Relaxed structures from a DFT study of Si at the coincidence interface of Mo(110) with N-terminated wurtzite AlN(000-1)

They can include metastable forms and reference structures, such as a clean host or a free molecule. Learned potentials proposed many of the starting structures, and made any amorphous part.

A periodic cell (Al40Mo71N40Si), relaxed in r2SCAN with the first 32 atoms held:
152
Lattice="-2.7286 7.7175 0 -10.9142 0 0 -1.0442 -0.6612 23.7837" pbc="T T T"
N -10.884 4.419 20.343
N -5.427 4.419 20.343
N -8.123 -0.19 20.369
N -2.667 -0.19 20.369
N -10.875 1.337 20.422
N -5.418 1.337 20.422
N -8.164 2.907 20.392
N -2.707 2.907 20.392
N -13.583 5.993 20.377
N -8.126 5.993 20.377
Al -9.059 1.349 21.027
Al -3.602 1.349 21.027
Al -11.819 2.879 21.017
Al -6.362 2.879 21.017
Al -9.093 4.477 21.002
Al -3.636 4.477 21.002
Al -11.752 5.965 21.004
Al -6.295 5.965 21.004
Al -11.789 -0.212 21.061
Al -6.333 -0.212 21.061
Mo -10.664 1.088 23.52
Mo -5.207 1.088 23.52
Mo -7.94 1.014 23.633
Mo -2.483 1.014 23.633
Mo -8.805 3.602 23.628
Mo -3.348 3.602 23.628
Mo -9.786 6.134 23.608
Mo -4.329 6.134 23.608
Mo -11.526 3.683 23.651
Mo -6.069 3.683 23.651
Mo -12.526 6.201 23.652
Mo -7.07 6.201 23.652
Mo -10.542 0.42 2.015
Mo -7.827 0.412 1.996
Mo -5.09 0.416 2.013
Mo -2.368 0.412 1.991
Mo -11.433 2.971 2.004
Mo -8.722 2.971 2.011
Mo -5.978 2.968 1.999
Mo -3.267 2.969 2.01
Mo -6.91 5.547 2.025
Mo -12.366 5.55 2.022
Mo -9.624 5.561 2.033
Mo -4.163 5.56 2.032
Mo -9.64 1.678 4.24
Mo -6.919 1.686 4.248
Mo -4.182 1.68 4.226
Mo -1.454 1.686 4.239
Mo -7.826 4.248 4.233
Mo -10.547 4.258 4.247
Mo -5.095 4.252 4.246
Mo -2.357 4.25 4.238
Mo -11.46 6.832 4.243
Mo -8.738 6.833 4.24
Mo -6.01 6.827 4.233
Mo -3.274 6.83 4.234
Mo -2.374 0.384 6.429
Mo -6.933 5.512 6.449
Mo -4.193 5.513 6.446
Mo -10.554 0.383 6.467
Mo -7.837 0.385 6.486
Mo -5.119 0.392 6.461
Mo -6.019 2.949 6.456
Mo -11.47 2.958 6.452
Mo -8.745 2.958 6.493
Mo -3.292 2.963 6.462
Mo -12.384 5.529 6.483
Mo -9.662 5.526 6.484
Mo -1.479 1.69 8.614
Mo -6.039 6.765 8.574
Mo -9.695 1.667 8.712
Mo -6.962 1.655 8.736
Mo -4.21 1.653 8.689
Mo -7.843 4.223 8.696
Mo -5.093 4.223 8.688
Mo -2.377 4.232 8.671
Mo -10.561 4.254 8.713
Mo -8.746 6.796 8.716
Mo -3.297 6.802 8.694
Mo -11.469 6.833 8.751
Si -2.413 0.321 10.486
Mo -4.162 5.436 10.834
Mo -10.82 0.279 10.944
Mo -7.782 0.446 10.883
Mo -5.146 0.363 10.874
Mo -11.621 2.92 10.931
Mo -8.883 2.905 10.904
Mo -3.406 2.867 10.944
Mo -6.125 2.966 10.92
Mo -9.631 5.426 10.894
Mo -12.248 5.556 10.883
Mo -6.723 5.612 10.854
N -6.341 -0.129 12.832
N -8.985 1.385 12.786
N -3.585 4.449 12.848
N -3.599 1.438 12.888
N -9.058 4.444 12.873
N -0.779 -0.137 12.992
N -11.751 2.91 13.035
N -6.295 2.942 13.022
N -11.784 5.971 12.994
N -6.329 6.003 12.969
Al -2.639 -0.13 13.426
Al -8.14 -0.186 13.52
Al -10.802 1.394 13.544
Al -5.389 1.405 13.526
Al -8.081 2.93 13.536
Al -10.849 4.448 13.536
Al -5.384 4.476 13.518
Al -13.582 5.999 13.52
Al -8.136 6.013 13.471
Al -2.636 2.93 13.564
N -8.123 -0.159 15.4
N -2.661 -0.151 15.362
N -10.815 1.381 15.428
N -5.391 1.364 15.411
N -8.126 2.919 15.413
N -2.664 2.924 15.436
N -10.838 4.462 15.433
N -5.38 4.465 15.419
N -13.587 5.99 15.414
N -8.14 6.011 15.373
Al -6.315 -0.171 16.001
Al -0.858 -0.167 15.976
Al -9.035 1.378 16.033
Al -3.585 1.367 16.002
Al -11.762 2.914 16.012
Al -6.308 2.916 15.998
Al -9.041 4.469 16.007
Al -3.589 4.464 16.026
Al -11.778 6.002 15.994
Al -6.315 6.021 15.959
N -11.785 -0.175 17.876
N -6.327 -0.178 17.887
N -9.058 1.366 17.915
N -3.607 1.364 17.898
N -11.792 2.895 17.904
N -6.336 2.896 17.893
N -9.052 4.459 17.893
N -3.602 4.456 17.906
N -11.786 6.002 17.883
N -6.331 6.003 17.863
Al -8.128 -0.181 18.489
Al -2.673 -0.18 18.479
Al -10.87 1.353 18.505
Al -5.41 1.356 18.503
Al -8.143 2.915 18.499
Al -2.69 2.91 18.496
Al -10.871 4.447 18.467
Al -5.42 4.45 18.464
Al -13.592 6.004 18.485
Al -8.128 6.003 18.485

A periodic cell (Al40Mo72N40Si), relaxed in r2SCAN with the first 32 atoms held:
153
Lattice="-2.7286 7.7175 0 -10.9142 0 0 -1.0442 -0.6612 23.7837" pbc="T T T"
N -10.884 4.419 20.343
N -5.427 4.419 20.343
N -8.123 -0.19 20.369
N -2.667 -0.19 20.369
N -10.875 1.337 20.422
N -5.418 1.337 20.422
N -8.164 2.907 20.392
N -2.707 2.907 20.392
N -13.583 5.993 20.377
N -8.126 5.993 20.377
Al -9.059 1.349 21.027
Al -3.602 1.349 21.027
Al -11.819 2.879 21.017
Al -6.362 2.879 21.017
Al -9.093 4.477 21.002
Al -3.636 4.477 21.002
Al -11.752 5.965 21.004
Al -6.295 5.965 21.004
Al -11.789 -0.212 21.061
Al -6.333 -0.212 21.061
Mo -10.664 1.088 23.52
Mo -5.207 1.088 23.52
Mo -7.94 1.014 23.633
Mo -2.483 1.014 23.633
Mo -8.805 3.602 23.628
Mo -3.348 3.602 23.628
Mo -9.786 6.134 23.608
Mo -4.329 6.134 23.608
Mo -11.526 3.683 23.651
Mo -6.069 3.683 23.651
Mo -12.526 6.201 23.652
Mo -7.07 6.201 23.652
Mo -10.515 0.441 2
Mo -7.801 0.432 1.979
Mo -5.059 0.44 2
Mo -2.339 0.433 1.978
Mo -11.407 2.992 1.992
Mo -8.699 2.987 1.996
Mo -5.953 2.991 1.988
Mo -3.239 2.986 1.996
Mo -12.34 5.566 2.013
Mo -9.598 5.582 2.02
Mo -6.884 5.567 2.009
Mo -4.137 5.583 2.019
Mo -9.595 1.709 4.215
Mo -6.872 1.715 4.213
Mo -4.134 1.711 4.201
Mo -1.409 1.715 4.221
Mo -10.5 4.279 4.221
Mo -7.779 4.284 4.208
Mo -5.042 4.28 4.216
Mo -2.312 4.281 4.219
Mo -11.421 6.861 4.22
Mo -8.694 6.866 4.209
Mo -5.96 6.862 4.214
Mo -3.231 6.862 4.21
Mo -10.495 0.434 6.444
Mo -7.775 0.43 6.433
Mo -5.038 0.437 6.42
Mo -2.311 0.437 6.431
Mo -11.396 2.992 6.439
Mo -8.681 2.999 6.438
Mo -5.946 3 6.399
Mo -3.21 2.999 6.443
Mo -12.303 5.562 6.425
Mo -9.596 5.577 6.431
Mo -6.849 5.578 6.395
Mo -4.132 5.569 6.418
Mo -6.848 1.739 8.623
Mo -4.141 1.72 8.643
Mo -2.294 4.25 8.639
Mo -7.715 4.348 8.56
Mo -5.026 4.295 8.637
Mo -3.231 6.793 8.572
Mo -8.647 6.867 8.61
Mo -9.601 1.717 8.71
Mo -1.404 1.695 8.694
Mo -10.472 4.295 8.658
Mo -11.412 6.838 8.651
Mo -5.942 6.89 8.662
Mo -7.6 0.401 10.652
Mo -8.488 3.423 10.729
Mo -10.837 0.027 10.784
Mo -4.078 5.401 10.836
Mo -5.032 0.438 10.888
Mo -2.368 0.483 10.852
Mo -11.477 2.967 10.88
Mo -6.006 3.002 10.874
Mo -3.313 2.973 10.852
Mo -12.145 5.528 10.892
Mo -9.55 5.661 10.895
Mo -6.689 5.676 10.868
Si -9.412 1.574 11.721
N -6.41 -0.156 12.835
N -3.623 1.337 12.771
N -0.96 -0.192 12.892
N -3.653 4.416 12.866
N -9.079 4.472 12.905
N -6.357 2.919 13.011
N -11.848 5.947 13.005
N -6.408 5.968 13.003
N -11.817 2.891 13.064
N -9.153 1.396 13.428
Al -2.751 -0.222 13.528
Al -5.464 1.375 13.508
Al -2.698 2.905 13.542
Al -10.889 4.417 13.544
Al -5.446 4.448 13.524
Al -13.656 5.97 13.5
Al -8.193 6.011 13.52
Al -8.19 -0.224 13.572
Al -8.132 2.982 13.637
Al -11.036 1.33 13.672
N -2.721 -0.18 15.41
N -5.426 1.351 15.397
N -2.734 2.896 15.42
N -10.883 4.433 15.449
N -5.425 4.452 15.427
N -13.64 5.986 15.403
N -8.182 6.006 15.412
N -8.144 -0.21 15.458
N -10.956 1.334 15.53
N -8.141 2.949 15.503
Al -6.354 -0.18 16.03
Al -9.096 1.362 15.98
Al -3.637 1.354 16.027
Al -11.834 2.902 16.041
Al -6.336 2.906 16.029
Al -3.635 4.448 16.018
Al -9.089 4.47 16.05
Al -11.82 5.979 16.009
Al -6.371 5.986 15.996
Al -0.926 -0.213 16.052
N -6.346 -0.179 17.907
N -0.908 -0.204 17.922
N -9.092 1.359 17.898
N -3.634 1.354 17.911
N -11.831 2.893 17.924
N -6.35 2.883 17.915
N -3.626 4.444 17.9
N -9.087 4.459 17.924
N -11.82 5.988 17.895
N -6.36 5.987 17.884
Al -8.159 -0.182 18.481
Al -2.704 -0.194 18.496
Al -10.893 1.344 18.5
Al -5.432 1.348 18.521
Al -8.171 2.901 18.49
Al -2.717 2.902 18.506
Al -10.902 4.441 18.478
Al -5.438 4.439 18.473
Al -13.614 5.985 18.499
Al -8.156 5.997 18.498

A slab (Al40Mo72N40Si, net moment 2.3 μB), relaxed in r2SCAN with the first 32 atoms held:
153
Lattice="-2.7286 7.7175 0 -10.9142 0 0 0 0 34.56" pbc="T T F"
N -8.164 2.907 13.831
N -2.707 2.907 13.831
N -10.884 4.419 13.782
N -5.427 4.419 13.782
N -8.126 5.993 13.817
N -2.669 5.993 13.817
N -10.852 7.528 13.809
N -5.396 7.528 13.809
N -10.875 1.337 13.861
N -5.418 1.337 13.861
Al -9.093 4.477 14.441
Al -3.636 4.477 14.441
Al -11.752 5.965 14.443
Al -6.295 5.965 14.443
Al -9.059 1.349 14.467
Al -3.602 1.349 14.467
Al -11.819 2.879 14.457
Al -6.362 2.879 14.457
Al -9.062 7.506 14.5
Al -3.604 7.506 14.5
Mo -10.664 1.088 16.959
Mo -5.207 1.088 16.959
Mo -9.786 6.134 17.048
Mo -4.329 6.134 17.048
Mo -7.94 1.014 17.072
Mo -2.483 1.014 17.072
Mo -8.805 3.602 17.067
Mo -3.348 3.602 17.067
Mo -11.526 3.683 17.09
Mo -6.069 3.683 17.09
Mo -12.526 6.201 17.091
Mo -7.07 6.201 17.091
Si -9.988 6.005 5.795
N -9.183 4.634 6.369
N -11.587 6.005 6.372
N -9.187 7.386 6.36
N -9.125 1.46 6.499
N -11.858 2.865 6.508
N -6.38 2.891 6.478
N -6.294 5.961 6.503
N -3.564 7.508 6.526
N -3.661 1.283 6.595
N -3.579 4.421 6.591
Al -8.16 2.938 6.833
Al -10.903 1.37 6.88
Al -5.516 1.361 6.854
Al -5.459 4.409 6.898
Al -2.639 6.012 6.871
Al -5.35 7.439 6.916
Al -2.666 2.836 6.973
Al -8.276 0.039 7.087
Al -10.979 4.257 7.105
Al -7.948 6.002 7.08
N -5.438 1.302 8.813
N -8.168 2.963 8.843
N -2.627 5.956 8.825
N -10.875 1.356 8.911
N -2.722 2.872 8.907
N -5.383 4.43 8.887
N -8.148 5.992 8.927
N -5.405 7.534 8.892
N -10.877 7.551 8.931
N -10.876 4.44 8.95
Al -6.346 2.892 9.34
Al -3.635 1.327 9.424
Al -9.091 1.417 9.416
Al -11.823 2.855 9.438
Al -3.598 4.437 9.42
Al -6.3 5.977 9.411
Al -3.587 7.522 9.368
Al -9.062 4.45 9.478
Al -11.788 5.994 9.473
Al -9.069 7.53 9.468
N -6.35 2.875 11.316
N -3.607 4.449 11.344
N -6.338 5.981 11.338
N -3.604 7.514 11.324
N -3.634 1.347 11.356
N -9.073 1.37 11.356
N -11.818 2.881 11.365
N -9.073 4.451 11.373
N -11.798 5.992 11.364
N -9.069 7.531 11.362
Al -10.882 1.337 11.893
Al -5.428 1.352 11.917
Al -8.148 2.904 11.904
Al -2.711 2.897 11.902
Al -10.89 4.428 11.892
Al -5.426 4.425 11.864
Al -8.135 5.993 11.907
Al -2.692 5.99 11.906
Al -10.875 7.543 11.904
Al -5.406 7.523 11.883
Mo -9.752 2.329 19.231
Mo -7.005 2.326 19.226
Mo -4.295 2.329 19.231
Mo -1.548 2.326 19.226
Mo -7.94 4.907 19.247
Mo -2.483 4.907 19.246
Mo -11.583 7.488 19.215
Mo -8.84 7.492 19.232
Mo -6.125 7.488 19.214
Mo -3.383 7.492 19.232
Mo -10.651 4.918 19.254
Mo -5.194 4.918 19.254
Mo -10.659 1.049 21.461
Mo -5.201 1.049 21.461
Mo -7.931 1.052 21.461
Mo -2.474 1.052 21.461
Mo -11.569 3.624 21.467
Mo -8.837 3.618 21.464
Mo -6.112 3.624 21.467
Mo -3.38 3.618 21.464
Mo -12.481 6.197 21.467
Mo -9.754 6.201 21.463
Mo -7.024 6.197 21.467
Mo -4.297 6.201 21.463
Mo -9.749 2.339 23.698
Mo -7.021 2.336 23.695
Mo -4.291 2.339 23.698
Mo -1.564 2.336 23.695
Mo -10.66 4.907 23.699
Mo -7.932 4.913 23.697
Mo -5.202 4.907 23.699
Mo -2.475 4.913 23.697
Mo -11.569 7.483 23.696
Mo -8.842 7.483 23.697
Mo -6.112 7.483 23.696
Mo -3.385 7.483 23.697
Mo -10.66 1.052 25.938
Mo -7.931 1.051 25.939
Mo -5.203 1.052 25.938
Mo -2.474 1.051 25.939
Mo -11.57 3.625 25.938
Mo -8.84 3.622 25.939
Mo -6.113 3.625 25.938
Mo -3.383 3.622 25.939
Mo -12.48 6.196 25.937
Mo -9.75 6.197 25.939
Mo -7.022 6.196 25.937
Mo -4.293 6.197 25.939
Mo -9.751 2.34 28.064
Mo -7.021 2.338 28.063
Mo -4.294 2.34 28.064
Mo -1.564 2.338 28.063
Mo -10.659 4.909 28.063
Mo -7.931 4.911 28.064
Mo -5.202 4.909 28.063
Mo -2.474 4.911 28.064
Mo -11.57 7.483 28.063
Mo -8.84 7.481 28.063
Mo -6.113 7.483 28.063
Mo -3.383 7.481 28.063

A slab (Al40Mo72N40Si, net moment 2.3 μB), relaxed in r2SCAN with the first 32 atoms held:
153
Lattice="-2.7286 7.7175 0 -10.9142 0 0 0 0 34.56" pbc="T T F"
N -8.164 2.907 13.831
N -2.707 2.907 13.831
N -10.884 4.419 13.782
N -5.427 4.419 13.782
N -8.126 5.993 13.817
N -2.669 5.993 13.817
N -10.852 7.528 13.809
N -5.396 7.528 13.809
N -10.875 1.337 13.861
N -5.418 1.337 13.861
Al -9.093 4.477 14.441
Al -3.636 4.477 14.441
Al -11.752 5.965 14.443
Al -6.295 5.965 14.443
Al -9.059 1.349 14.467
Al -3.602 1.349 14.467
Al -11.819 2.879 14.457
Al -6.362 2.879 14.457
Al -9.062 7.506 14.5
Al -3.604 7.506 14.5
Mo -10.664 1.088 16.959
Mo -5.207 1.088 16.959
Mo -9.786 6.134 17.048
Mo -4.329 6.134 17.048
Mo -7.94 1.014 17.072
Mo -2.483 1.014 17.072
Mo -8.805 3.602 17.067
Mo -3.348 3.602 17.067
Mo -11.526 3.683 17.09
Mo -6.069 3.683 17.09
Mo -12.526 6.201 17.091
Mo -7.07 6.201 17.091
Si -7.258 1.376 5.792
N -6.453 0.003 6.365
N -8.857 1.375 6.368
N -6.458 2.756 6.363
N -3.566 1.331 6.493
N -11.75 2.877 6.529
N -9.125 4.545 6.507
N -11.855 5.952 6.512
N -6.377 5.977 6.482
N -3.661 4.369 6.6
N -3.578 7.509 6.587
Al -8.159 6.025 6.834
Al -10.822 1.382 6.872
Al -2.623 2.807 6.918
Al -5.517 4.446 6.859
Al -10.903 4.455 6.885
Al -5.458 7.499 6.894
Al -2.665 5.924 6.969
Al -5.217 1.371 7.08
Al -8.275 3.123 7.089
Al -10.977 7.346 7.102
N -10.811 1.325 8.826
N -5.441 4.386 8.821
N -8.167 6.052 8.838
N -5.416 1.361 8.927
N -8.15 2.916 8.933
N -2.678 2.898 8.894
N -10.878 4.439 8.921
N -2.721 5.961 8.901
N -10.873 7.532 8.946
N -5.381 7.524 8.882
Al -6.343 5.986 9.334
Al -3.573 1.345 9.421
Al -11.777 2.884 9.374
Al -3.631 4.414 9.419
Al -9.088 4.505 9.411
Al -11.821 5.95 9.432
Al -3.597 7.523 9.419
Al -9.062 1.361 9.481
Al -6.344 2.892 9.473
Al -9.061 7.537 9.477
N -11.802 2.869 11.337
N -3.627 4.438 11.344
N -9.067 4.461 11.344
N -6.341 5.978 11.302
N -3.603 7.533 11.341
N -3.618 1.348 11.356
N -9.078 1.36 11.38
N -6.352 2.884 11.373
N -11.809 5.986 11.352
N -9.068 7.535 11.371
Al -10.885 1.345 11.923
Al -5.414 1.347 11.924
Al -8.164 2.916 11.912
Al -2.696 2.897 11.891
Al -10.886 4.427 11.865
Al -5.431 4.441 11.885
Al -8.133 5.992 11.896
Al -2.696 5.984 11.894
Al -10.876 7.523 11.907
Al -5.412 7.519 11.879
Mo -9.752 2.329 19.231
Mo -7.005 2.326 19.226
Mo -4.295 2.329 19.231
Mo -1.548 2.326 19.226
Mo -7.94 4.907 19.246
Mo -2.482 4.907 19.247
Mo -11.583 7.488 19.215
Mo -8.84 7.492 19.232
Mo -6.125 7.488 19.214
Mo -3.383 7.492 19.232
Mo -10.652 4.918 19.254
Mo -5.194 4.918 19.254
Mo -10.659 1.049 21.461
Mo -5.201 1.05 21.461
Mo -7.931 1.052 21.461
Mo -2.473 1.052 21.461
Mo -11.569 3.624 21.467
Mo -8.837 3.618 21.464
Mo -6.112 3.624 21.467
Mo -3.38 3.618 21.464
Mo -12.481 6.197 21.467
Mo -9.754 6.201 21.463
Mo -7.024 6.197 21.467
Mo -4.297 6.201 21.463
Mo -9.749 2.339 23.698
Mo -7.021 2.336 23.695
Mo -4.291 2.339 23.698
Mo -1.564 2.336 23.695
Mo -10.66 4.907 23.699
Mo -7.932 4.913 23.697
Mo -5.202 4.907 23.699
Mo -2.475 4.913 23.697
Mo -11.569 7.484 23.696
Mo -8.842 7.483 23.697
Mo -6.112 7.484 23.696
Mo -3.385 7.483 23.697
Mo -10.66 1.052 25.938
Mo -7.931 1.051 25.939
Mo -5.203 1.052 25.938
Mo -2.474 1.051 25.939
Mo -11.57 3.625 25.938
Mo -8.84 3.622 25.939
Mo -6.112 3.625 25.938
Mo -3.383 3.622 25.939
Mo -12.48 6.196 25.938
Mo -9.75 6.197 25.939
Mo -7.022 6.196 25.937
Mo -4.293 6.197 25.939
Mo -9.751 2.34 28.064
Mo -7.021 2.338 28.063
Mo -4.294 2.34 28.064
Mo -1.564 2.338 28.063
Mo -10.659 4.909 28.063
Mo -7.931 4.911 28.064
Mo -5.202 4.909 28.063
Mo -2.474 4.911 28.064
Mo -11.57 7.483 28.063
Mo -8.84 7.481 28.063
Mo -6.113 7.483 28.063
Mo -3.383 7.481 28.063

A slab (Al40Mo71N40Si, net moment 6.3 μB), relaxed in r2SCAN with the first 32 atoms held:
152
Lattice="-2.7286 7.7175 0 -10.9142 0 0 0 0 34.56" pbc="T T F"
N -8.164 2.907 13.831
N -2.707 2.907 13.831
N -10.884 4.419 13.782
N -5.427 4.419 13.782
N -8.126 5.993 13.817
N -2.669 5.993 13.817
N -10.852 7.528 13.809
N -5.396 7.528 13.809
N -10.875 1.337 13.861
N -5.418 1.337 13.861
Al -9.093 4.477 14.441
Al -3.636 4.477 14.441
Al -11.752 5.965 14.443
Al -6.295 5.965 14.443
Al -9.059 1.349 14.467
Al -3.602 1.349 14.467
Al -11.819 2.879 14.457
Al -6.362 2.879 14.457
Al -9.062 7.506 14.5
Al -3.604 7.506 14.5
Mo -10.664 1.088 16.959
Mo -5.207 1.088 16.959
Mo -9.786 6.134 17.048
Mo -4.329 6.134 17.048
Mo -7.94 1.014 17.072
Mo -2.483 1.014 17.072
Mo -8.805 3.602 17.067
Mo -3.348 3.602 17.067
Mo -11.526 3.683 17.09
Mo -6.069 3.683 17.09
Mo -12.526 6.201 17.091
Mo -7.07 6.201 17.091
N -11.808 2.896 6.504
N -6.351 2.896 6.503
N -9.079 7.528 6.5
N -3.622 7.529 6.5
N -9.083 1.353 6.619
N -3.626 1.353 6.619
N -9.078 4.442 6.627
N -3.621 4.442 6.627
N -11.805 5.981 6.627
N -6.347 5.981 6.627
Al -10.947 1.353 6.899
Al -5.49 1.353 6.898
Al -8.089 2.896 6.956
Al -2.632 2.896 6.956
Al -10.915 4.377 6.964
Al -5.458 4.377 6.964
Al -8.186 6.047 6.955
Al -2.728 6.047 6.956
Al -10.817 7.528 6.953
Al -5.36 7.528 6.954
N -10.86 1.353 8.888
N -5.403 1.353 8.888
N -8.158 2.893 8.902
N -2.701 2.893 8.902
N -10.865 4.452 8.907
N -5.407 4.452 8.907
N -8.134 5.968 8.897
N -2.677 5.968 8.897
N -10.886 7.531 8.899
N -5.429 7.531 8.899
Al -9.081 1.353 9.441
Al -3.624 1.353 9.442
Al -11.793 2.887 9.399
Al -6.336 2.887 9.399
Al -9.064 4.439 9.443
Al -3.607 4.439 9.443
Al -11.794 5.987 9.441
Al -6.337 5.987 9.441
Al -9.06 7.531 9.393
Al -3.603 7.531 9.393
N -11.809 2.884 11.345
N -6.352 2.884 11.345
N -9.069 7.527 11.333
N -3.612 7.527 11.333
N -9.077 1.354 11.368
N -3.62 1.354 11.368
N -9.072 4.445 11.358
N -3.615 4.445 11.358
N -11.799 5.987 11.354
N -6.342 5.987 11.354
Al -10.883 1.344 11.902
Al -5.426 1.344 11.902
Al -8.156 2.901 11.903
Al -2.699 2.901 11.903
Al -10.887 4.431 11.88
Al -5.429 4.43 11.88
Al -8.147 5.992 11.896
Al -2.69 5.992 11.896
Al -10.867 7.529 11.895
Al -5.41 7.529 11.895
Mo -9.752 2.328 19.234
Mo -7.008 2.322 19.227
Mo -4.295 2.328 19.231
Mo -1.546 2.327 19.227
Mo -7.938 4.904 19.243
Mo -2.483 4.906 19.245
Mo -11.587 7.486 19.214
Mo -8.841 7.491 19.231
Mo -6.126 7.487 19.216
Mo -3.385 7.493 19.228
Mo -10.649 4.918 19.253
Mo -5.196 4.917 19.255
Mo -10.658 1.048 21.463
Mo -5.203 1.049 21.461
Mo -2.473 1.048 21.46
Mo -7.926 1.052 21.464
Mo -11.574 3.622 21.47
Mo -8.839 3.617 21.466
Mo -6.113 3.625 21.467
Mo -3.38 3.617 21.464
Mo -12.479 6.201 21.463
Mo -9.755 6.195 21.458
Mo -7.03 6.198 21.469
Mo -4.292 6.197 21.465
Mo -9.749 2.337 23.698
Mo -7.028 2.334 23.692
Mo -4.292 2.336 23.676
Mo -1.559 2.334 23.691
Mo -10.659 4.909 23.702
Mo -7.929 4.909 23.71
Mo -5.205 4.909 23.691
Mo -2.474 4.91 23.697
Mo -11.572 7.477 23.699
Mo -8.844 7.482 23.698
Mo -6.111 7.478 23.688
Mo -3.389 7.483 23.709
Mo -10.66 1.049 25.946
Mo -5.208 1.035 25.892
Mo -7.941 1.053 25.947
Mo -11.562 3.619 25.945
Mo -8.843 3.62 25.947
Mo -3.379 3.634 25.893
Mo -12.481 6.19 25.945
Mo -9.75 6.198 25.946
Mo -7.014 6.19 25.938
Mo -4.303 6.198 25.939
Mo -2.505 1.07 25.951
Mo -6.082 3.602 25.95
Mo -1.58 2.311 28.036
Mo -7.009 2.357 28.035
Mo -5.202 4.892 28.042
Mo -6.114 7.495 28.043
Mo -9.752 2.337 28.075
Si -4.295 2.334 28.074
Mo -10.637 4.918 28.067
Mo -7.945 4.918 28.054
Mo -2.52 4.873 28.056
Mo -11.594 7.468 28.067
Mo -8.797 7.513 28.056
Mo -3.372 7.47 28.054

A slab (Al40Mo71N40Si, net moment 2.3 μB), relaxed in r2SCAN with the first 32 atoms held:
152
Lattice="-2.7286 7.7175 0 -10.9142 0 0 0 0 34.56" pbc="T T F"
N -8.164 2.907 13.831
N -2.707 2.907 13.831
N -10.884 4.419 13.782
N -5.427 4.419 13.782
N -8.126 5.993 13.817
N -2.669 5.993 13.817
N -10.852 7.528 13.809
N -5.396 7.528 13.809
N -10.875 1.337 13.861
N -5.418 1.337 13.861
Al -9.093 4.477 14.441
Al -3.636 4.477 14.441
Al -11.752 5.965 14.443
Al -6.295 5.965 14.443
Al -9.059 1.349 14.467
Al -3.602 1.349 14.467
Al -11.819 2.879 14.457
Al -6.362 2.879 14.457
Al -9.062 7.506 14.5
Al -3.604 7.506 14.5
Mo -10.664 1.088 16.959
Mo -5.207 1.088 16.959
Mo -9.786 6.134 17.048
Mo -4.329 6.134 17.048
Mo -7.94 1.014 17.072
Mo -2.483 1.014 17.072
Mo -8.805 3.602 17.067
Mo -3.348 3.602 17.067
Mo -11.526 3.683 17.09
Mo -6.069 3.683 17.09
Mo -12.526 6.201 17.091
Mo -7.07 6.201 17.091
Si -4.531 2.919 5.792
N -3.726 1.546 6.364
N -6.13 2.917 6.368
N -3.731 4.298 6.364
N -11.755 2.874 6.498
N -9.024 4.419 6.532
N -6.396 6.088 6.506
N -9.129 7.494 6.505
N -3.651 7.521 6.477
N -9.037 1.334 6.587
N -11.847 5.912 6.602
Al -5.431 7.569 6.833
Al -10.916 1.324 6.892
Al -8.095 2.923 6.874
Al -10.81 4.349 6.921
Al -8.176 5.999 6.881
Al -2.79 5.99 6.854
Al -10.851 7.468 6.971
Al -5.521 1.169 7.098
Al -2.493 2.913 7.083
Al -5.548 4.665 7.091
N -8.085 2.867 8.83
N -2.711 5.932 8.812
N -5.438 7.597 8.841
N -10.837 1.345 8.878
N -5.416 1.354 8.942
N -2.692 2.902 8.932
N -10.865 4.438 8.898
N -5.423 4.456 8.935
N -8.149 5.986 8.911
N -10.906 7.505 8.905
Al -3.614 7.528 9.336
Al -9.058 1.347 9.424
Al -11.76 2.881 9.419
Al -9.045 4.434 9.37
Al -11.818 5.957 9.417
Al -6.361 6.048 9.408
Al -9.09 7.492 9.434
Al -3.61 1.361 9.483
Al -6.334 2.896 9.479
Al -3.613 4.442 9.469
N -9.066 4.43 11.327
N -11.812 5.978 11.34
N -6.337 6.002 11.339
N -3.611 7.519 11.303
N -9.07 1.357 11.355
N -3.622 1.359 11.385
N -11.805 2.876 11.352
N -6.351 2.888 11.377
N -3.616 4.446 11.364
N -9.078 7.527 11.354
Al -10.879 1.334 11.892
Al -5.429 1.338 11.925
Al -8.164 2.901 11.914
Al -2.693 2.904 11.915
Al -10.878 4.428 11.868
Al -5.433 4.448 11.888
Al -8.146 5.982 11.88
Al -2.692 5.996 11.901
Al -10.878 7.523 11.894
Al -5.402 7.53 11.896
Mo -9.751 2.329 19.236
Mo -7.003 2.325 19.226
Mo -4.295 2.328 19.232
Mo -1.55 2.327 19.227
Mo -7.938 4.905 19.244
Mo -2.481 4.907 19.245
Mo -11.584 7.487 19.215
Mo -8.842 7.492 19.231
Mo -6.127 7.487 19.218
Mo -3.384 7.494 19.23
Mo -10.65 4.918 19.255
Mo -5.193 4.919 19.257
Mo -7.925 1.046 21.466
Mo -10.661 1.052 21.459
Mo -5.2 1.051 21.468
Mo -2.475 1.053 21.46
Mo -11.574 3.628 21.471
Mo -8.835 3.615 21.462
Mo -6.11 3.621 21.466
Mo -3.382 3.615 21.471
Mo -12.482 6.201 21.46
Mo -9.751 6.197 21.455
Mo -7.029 6.201 21.472
Mo -4.292 6.197 21.467
Mo -9.749 2.338 23.683
Mo -7.02 2.338 23.696
Mo -4.291 2.337 23.711
Mo -1.565 2.332 23.696
Mo -10.659 4.91 23.685
Mo -7.93 4.914 23.698
Mo -5.205 4.905 23.695
Mo -2.479 4.899 23.712
Mo -11.57 7.479 23.681
Mo -8.837 7.495 23.712
Mo -6.108 7.484 23.692
Mo -3.387 7.48 23.696
Mo -10.659 1.047 25.917
Mo -7.946 1.059 25.941
Mo -2.496 1.068 25.946
Mo -11.555 3.615 25.939
Mo -8.842 3.625 25.918
Mo -6.089 3.606 25.945
Mo -12.484 6.186 25.94
Mo -9.746 6.204 25.941
Mo -7.011 6.192 25.916
Mo -4.304 6.198 25.917
Mo -5.191 1.048 25.95
Mo -3.395 3.623 25.953
Mo -7.081 2.305 28.013
Mo -1.504 2.365 28.015
Mo -2.457 4.957 28.007
Mo -8.857 7.432 28.006
Mo -9.752 2.339 28.069
Mo -10.622 4.907 28.053
Mo -7.924 4.866 28.056
Mo -5.266 5.006 28.054
Mo -6.048 7.384 28.055
Mo -11.607 7.483 28.052
Mo -3.39 7.523 28.056
